Relaxed crystal structures

LiFeSi2O6 (P-4), relaxed in r2SCAN+U:
{"group": "P-4", "cell": {"a": 12.059, "c": 12.35}, "sites": [["Li", "4h", 0.1914, 0.193, 0.1925], ["Li", "4h", 0.1925, 0.1891, -0.1964], ["Fe", "4h", -0.0076, 0.184, 0.3679], ["Fe", "4h", 0.1762, 0.3581, -0.0002], ["Si", "4h", 0.1884, 0.009, 0.3564], ["Si", "4h", -0.005, 0.3657, 0.1806], ["Si", "4h", 0.3655, -0.0004, 0.1868], ["Si", "4h", 0.3633, 0.1716, 0.0051], ["O", "4h", 0.1243, 0.1189, 0.3102], ["O", "4h", 0.1036, 0.1305, -0.3094], ["O", "4h", 0.1064, 0.3105, 0.1292], ["O", "4h", 0.1114, 0.3128, -0.1334], ["O", "4h", 0.3184, 0.1062, 0.1152], ["O", "4h", 0.3174, 0.1097, -0.1056], ["O", "4h", -0.0273, 0.3199, 0.2995], ["O", "4h", 0.315, 0.0154, 0.3065], ["O", "4h", 0.312, 0.2927, 0.0083], ["O", "4h", -0.0082, 0.1919, 0.5148], ["O", "4h", 0.1685, 0.5064, -0.0052], ["O", "2g", 0, 0.5, 0.1745], ["O", "2g", 0, 0.5, 0.81]]}

LiFeSi2O6 (P32), relaxed in r2SCAN+U:
{"group": "P3_2", "cell": {"a": 10.844, "c": 7.624}, "sites": [["Li", "3a", 0.5572, 0.0606, 0.705], ["Fe", "3a", 0.5457, -0.0057, 0.0572], ["Si", "3a", 0.7282, 0.2999, 0.8824], ["Si", "3a", 0.3191, 0.7442, 0.8192], ["O", "3a", 0.6378, 0.3423, 0.0211], ["O", "3a", 0.3552, 0.6511, -0.043], ["O", "3a", 0.6877, 0.1368, 0.9101], ["O", "3a", 0.5197, 0.1062, 0.2222], ["O", "3a", 0.4259, 0.9131, 0.8546], ["O", "3a", 0.5485, 0.8455, 0.1662]]}

LiFeSi2O6 (P21), relaxed in r2SCAN+U:
{"group": "P2_1", "cell": {"a": 14.062, "b": 5.176, "c": 25.594, "beta": 122.63}, "sites": [["Li", "2a", 0.1466, 0.0424, -0.0241], ["Li", "2a", -0.193, -0.0905, -0.424], ["Li", "2a", -0.6725, 0.1071, -0.4122], ["Li", "2a", -0.1449, 0.538, -0.215], ["Fe", "2a", 0.1238, 0.5247, 0.0319], ["Fe", "2a", -0.1045, 0.6725, -0.509], ["Fe", "2a", -0.5651, 0.4912, -0.471], ["Fe", "2a", 0.0345, 0.0578, -0.1747], ["Si", "2a", 0.046, 0.5494, -0.1037], ["Si", "2a", -0.1363, 0.4736, -0.081], ["Si", "2a", 0.0158, 0.1052, -0.3001], ["Si", "2a", 0.034, 0.6204, -0.364], ["Si", "2a", 0.1587, 0.6199, -0.4301], ["Si", "2a", -0.1963, 0.0608, -0.2976], ["Si", "2a", -0.3278, 0.563, -0.3595], ["Si", "2a", -0.3478, 0.4503, -0.4767], ["O", "2a", 0.0803, 0.246, -0.1017], ["O", "2a", -0.2122, 0.2173, -0.106], ["O", "2a", -0.0221, 0.3562, -0.0189], ["O", "2a", 0.1318, 0.6726, -0.0362], ["O", "2a", 0.1896, 0.1908, 0.0588], ["O", "2a", 0.0355, 0.7006, -0.162], ["O", "2a", -0.0902, 0.5731, -0.1251], ["O", "2a", 0.0249, 0.3409, -0.3382], ["O", "2a", -0.0842, 0.6878, -0.4286], ["O", "2a", -0.1991, 0.3928, -0.5597], ["O", "2a", 0.0585, 0.8394, -0.3132], ["O", "2a", 0.0359, 0.5233, -0.4911], ["O", "2a", -0.2349, 0.8824, -0.5737], ["O", "2a", -0.1401, 0.1245, -0.6277], ["O", "2a", -0.2878, 0.601, -0.4088], ["O", "2a", -0.2456, 0.7648, -0.3018], ["O", "2a", -0.2975, 0.2679, -0.3333], ["O", "2a", -0.291, 0.1797, -0.4775], ["O", "2a", -0.4698, 0.3347, -0.4938], ["O", "2a", -0.4596, 0.6044, -0.3894], ["O", "2a", -0.6406, 0.1681, -0.4752], ["O", "2a", 0.0797, 0.1551, -0.2271], ["O", "2a", -0.1217, 0.1549, -0.2266], ["O", "2a", -0.1223, 0.0547, -0.3298]]}

LiFeSi2O6 (Cc), relaxed in r2SCAN+U:
{"group": "Cc", "cell": {"a": 26.993, "b": 29.704, "c": 5.161, "beta": 89.75}, "sites": [["Li", "4a", 0.1626, 0.2723, 0.02], ["Li", "4a", -0.1659, 0.2548, 0.0137], ["Li", "4a", 0.0009, 0.2528, 0.5201], ["Li", "4a", -0.1221, 0.0604, 0.6666], ["Fe", "4a", 0.0596, 0.2211, 0.0177], ["Fe", "4a", 0.2211, 0.2338, 0.526], ["Fe", "4a", -0.116, 0.1293, 0.1589], ["Fe", "4a", -0.1113, 0.2353, 0.508], ["Si", "4a", 0.1129, 0.1185, 0.0405], ["Si", "4a", 0.1111, 0.2399, 0.5206], ["Si", "4a", 0.1578, 0.1474, 0.5387], ["Si", "4a", -0.0557, 0.2204, 0.0183], ["Si", "4a", -0.1675, 0.1458, 0.6123], ["Si", "4a", -0.2231, 0.2297, 0.5209], ["Si", "4a", 0.0531, 0.0272, 0.1158], ["Si", "4a", -0.0655, 0.0279, 0.1219], ["O", "4a", 0.0783, 0.1626, 0.0411], ["O", "4a", 0.0625, 0.2508, 0.3469], ["O", "4a", 0.105, 0.2574, 0.8183], ["O", "4a", 0.1509, 0.1174, 0.2818], ["O", "4a", 0.1477, 0.1155, 0.7851], ["O", "4a", 0.1147, 0.1857, 0.5378], ["O", "4a", 0.1617, 0.2593, 0.386], ["O", "4a", 0.2106, 0.1729, 0.546], ["O", "4a", 0.2263, 0.2588, 0.8661], ["O", "4a", 0.2753, 0.2506, 0.3168], ["O", "4a", -0.0641, 0.1673, 0.0437], ["O", "4a", -0.1568, 0.0995, 0.456], ["O", "4a", -0.1654, 0.1428, 0.9212], ["O", "4a", -0.0551, 0.2454, 0.3047], ["O", "4a", -0.1017, 0.2452, 0.8619], ["O", "4a", -0.1202, 0.1736, 0.4785], ["O", "4a", -0.1746, 0.2524, 0.3782], ["O", "4a", -0.2166, 0.1751, 0.5318], ["O", "4a", -0.0068, 0.0333, 0.1095], ["O", "4a", 0.0683, 0.0098, 0.4001], ["O", "4a", -0.0819, 0.0144, 0.4245], ["O", "4a", 0.0781, 0.0743, 0.0529], ["O", "4a", -0.0036, 0.2322, -0.1295], ["O", "4a", -0.0953, 0.0705, 0.0207]]}

LiFeSi2O6 (C2/c), relaxed in HSE06:
{"group": "C2/c", "cell": {"a": 9.696, "b": 8.732, "c": 5.304, "beta": 110.57}, "sites": [["Li", "4e", 0, 0.253, 0.25], ["Fe", "4e", 0, 0.6053, 0.25], ["Si", "8f", 0.2031, 0.0889, 0.7337], ["O", "8f", 0.1165, 0.4152, 0.1481], ["O", "8f", 0.1308, 0.2562, 0.6681], ["O", "8f", 0.1454, -0.0027, 0.449]]}

LiFeSi2O6 (P21), relaxed in r2SCAN+U:
{"group": "P2_1", "cell": {"a": 22.234, "b": 5.193, "c": 25.219, "beta": 149.75}, "sites": [["Li", "2a", -0.1424, -0.171, -0.1801], ["Li", "2a", 0.0026, 0.3491, -0.2457], ["Li", "2a", -0.1884, -0.1467, -0.5388], ["Li", "2a", -0.5901, 0.008, -0.7096], ["Fe", "2a", 0.1249, 0.8161, 0.1043], ["Fe", "2a", -0.0895, -0.1616, -0.2595], ["Fe", "2a", 0.0068, 0.371, -0.37], ["Fe", "2a", -0.3647, 0.2175, -0.5045], ["Si", "2a", -0.0231, 0.3384, -0.1419], ["Si", "2a", -0.1515, 0.7592, -0.0728], ["Si", "2a", -0.053, -0.1446, -0.3505], ["Si", "2a", -0.3011, -0.2401, -0.5015], ["Si", "2a", -0.1321, 0.5434, -0.5775], ["Si", "2a", 0.1365, 0.5439, -0.3746], ["Si", "2a", -0.591, 0.454, -0.6191], ["Si", "2a", -0.3562, 0.4542, -0.3824], ["O", "2a", 0.1157, 0.3531, -0.0143], ["O", "2a", -0.1112, 0.4603, -0.1645], ["O", "2a", -0.0287, 0.6243, -0.0037], ["O", "2a", -0.1924, 0.9875, -0.1432], ["O", "2a", 0.2404, 1.0162, 0.1476], ["O", "2a", -0.0591, 1.035, -0.1769], ["O", "2a", -0.0301, 0.4986, -0.2032], ["O", "2a", -0.3096, -0.2582, -0.3267], ["O", "2a", -0.0165, -0.0156, -0.2664], ["O", "2a", -0.2004, -0.1537, -0.4708], ["O", "2a", -0.0017, 0.5605, -0.3125], ["O", "2a", -0.0142, 1.0193, -0.3727], ["O", "2a", -0.1276, 0.4978, -0.5109], ["O", "2a", 0.1354, 0.4581, -0.3149], ["O", "2a", 0.0006, 0.5773, -0.5016], ["O", "2a", -0.1988, 0.8241, -0.6344], ["O", "2a", -0.2018, 0.3167, -0.6621], ["O", "2a", -0.2955, 0.3477, -0.3885], ["O", "2a", -0.2455, 0.8797, -0.4035], ["O", "2a", -0.3044, 0.4536, -0.5072], ["O", "2a", -0.3484, 0.2421, -0.3272], ["O", "2a", -0.4985, 0.5019, -0.5001], ["O", "2a", -0.421, 0.9304, -0.5954], ["O", "2a", -0.529, 0.3277, -0.6228]]}

SiO2 (P63/mmc), no spin, relaxed in r2SCAN+U:
{"group": "P6_3/mmc", "cell": {"a": 22.779, "c": 5.323}, "sites": [["Si", "6h", 0.3768, 0.6232, 0.25], ["Si", "6h", 0.4223, 0.5777, 0.75], ["Si", "12j", 0.5528, 0.578, 0.75], ["O", "12k", 0.3996, 0.6004, -0.0001], ["O", "6h", 0.2949, 0.7051, 0.25], ["O", "12j", 0.5043, 0.6111, 0.75], ["O", "6h", 0.5047, 0.4953, 0.75], ["O", "12i", 0.5994, 0.5994, 0]]}

LiFeSi2O6 (P21), relaxed in r2SCAN+U:
{"group": "P2_1", "cell": {"a": 20.466, "b": 5.122, "c": 20.167, "beta": 94.97}, "sites": [["Li", "2a", 0.4298, 0.0272, -0.1019], ["Li", "2a", -0.0416, 0.02, -0.3914], ["Li", "2a", 0.2539, 0.5521, -0.25], ["Li", "2a", -0.0494, 0.5492, -0.1719], ["Fe", "2a", 0.2783, 0.0455, -0.1518], ["Fe", "2a", 0.4526, 0.5214, -0.0099], ["Fe", "2a", 0.0137, 0.039, -0.2399], ["Fe", "2a", 0.0213, 0.5103, -0.4555], ["Si", "2a", 0.2335, 0.0133, 0.0023], ["Si", "2a", 0.3485, 0.532, -0.124], ["Si", "2a", 0.3067, 0.5116, 0.0161], ["Si", "2a", 0.1699, 0.0227, -0.2786], ["Si", "2a", -0.0075, 0.5308, -0.3125], ["Si", "2a", 0.1334, 0.5266, -0.3468], ["Si", "2a", 0.0854, 0.0162, 0.0309], ["Si", "2a", -0.0288, 0.0119, -0.0863], ["O", "2a", 0.2335, 0.0212, -0.0772], ["O", "2a", 0.3079, 0.3721, -0.1847], ["O", "2a", 0.3557, 0.8384, -0.1437], ["O", "2a", 0.2556, 0.2877, 0.0371], ["O", "2a", 0.2785, 0.7897, 0.0391], ["O", "2a", 0.2994, 0.5139, -0.0651], ["O", "2a", 0.4174, 0.3961, -0.0984], ["O", "2a", 0.3817, 0.4689, 0.0422], ["O", "2a", 0.4719, 0.8656, -0.0266], ["O", "2a", 0.1022, 0.0397, -0.2438], ["O", "2a", -0.0297, 0.3682, -0.2483], ["O", "2a", -0.0312, 0.8334, -0.3082], ["O", "2a", 0.1864, 0.3189, -0.3074], ["O", "2a", 0.1673, 0.8142, -0.3402], ["O", "2a", 0.072, 0.5338, -0.3011], ["O", "2a", -0.0289, 0.3883, -0.3826], ["O", "2a", 0.109, 0.4526, -0.4213], ["O", "2a", -0.0037, 0.8559, -0.4628], ["O", "2a", 0.2296, -0.0857, -0.2286], ["O", "2a", 0.0368, -0.0036, -0.0362], ["O", "2a", -0.0567, 0.3156, -0.0873], ["O", "2a", 0.0821, 0.3087, 0.0612], ["O", "2a", 0.1583, -0.0554, 0.0199], ["O", "2a", -0.0156, -0.0893, -0.1593]]}

LiFeSi2O6 (P21), relaxed in r2SCAN+U:
{"group": "P2_1", "cell": {"a": 20.65, "b": 5.185, "c": 20.346, "beta": 98.27}, "sites": [["Li", "2a", 0.4166, 0.0272, -0.0954], ["Li", "2a", -0.0441, 0.0177, -0.3949], ["Li", "2a", 0.2373, 0.5624, -0.2289], ["Li", "2a", -0.0635, 0.6243, -0.1614], ["Fe", "2a", 0.2635, 0.0409, -0.1322], ["Fe", "2a", 0.4527, 0.5268, -0.0046], ["Fe", "2a", -0.0192, 0.0424, -0.0889], ["Fe", "2a", 0.0202, 0.518, -0.456], ["Si", "2a", 0.24, 0.0236, 0.0268], ["Si", "2a", 0.3354, 0.5302, -0.1095], ["Si", "2a", 0.3133, 0.5236, 0.0339], ["Si", "2a", 0.1567, 0.0083, -0.2701], ["Si", "2a", -0.0095, 0.5029, -0.3156], ["Si", "2a", 0.1305, 0.5125, -0.3397], ["Si", "2a", 0.0928, 0.0394, 0.0457], ["Si", "2a", 0.0046, 0.0073, -0.247], ["O", "2a", 0.2328, 0.0317, -0.0535], ["O", "2a", 0.2885, 0.3641, -0.1665], ["O", "2a", 0.339, 0.8297, -0.134], ["O", "2a", 0.2697, 0.2923, 0.059], ["O", "2a", 0.2874, 0.7952, 0.0594], ["O", "2a", 0.2952, 0.5281, -0.047], ["O", "2a", 0.4057, 0.3937, -0.0892], ["O", "2a", 0.3906, 0.4893, 0.0533], ["O", "2a", 0.4696, 0.8645, -0.0255], ["O", "2a", 0.0801, 0.0302, -0.2597], ["O", "2a", -0.0307, 0.2922, -0.2628], ["O", "2a", -0.034, 0.8037, -0.3051], ["O", "2a", 0.1778, 0.294, -0.2971], ["O", "2a", 0.1666, 0.7908, -0.3266], ["O", "2a", 0.0685, 0.5292, -0.2994], ["O", "2a", -0.032, 0.3921, -0.3894], ["O", "2a", 0.1067, 0.4529, -0.416], ["O", "2a", -0.004, 0.8614, -0.4622], ["O", "2a", 0.2036, -0.0892, -0.2059], ["O", "2a", 0.0538, 0.0122, -0.028], ["O", "2a", -0.0596, 0.3608, -0.099], ["O", "2a", 0.0868, 0.3191, 0.0802], ["O", "2a", 0.1688, -0.0305, 0.0485], ["O", "2a", -0.0067, -0.0958, -0.1765]]}
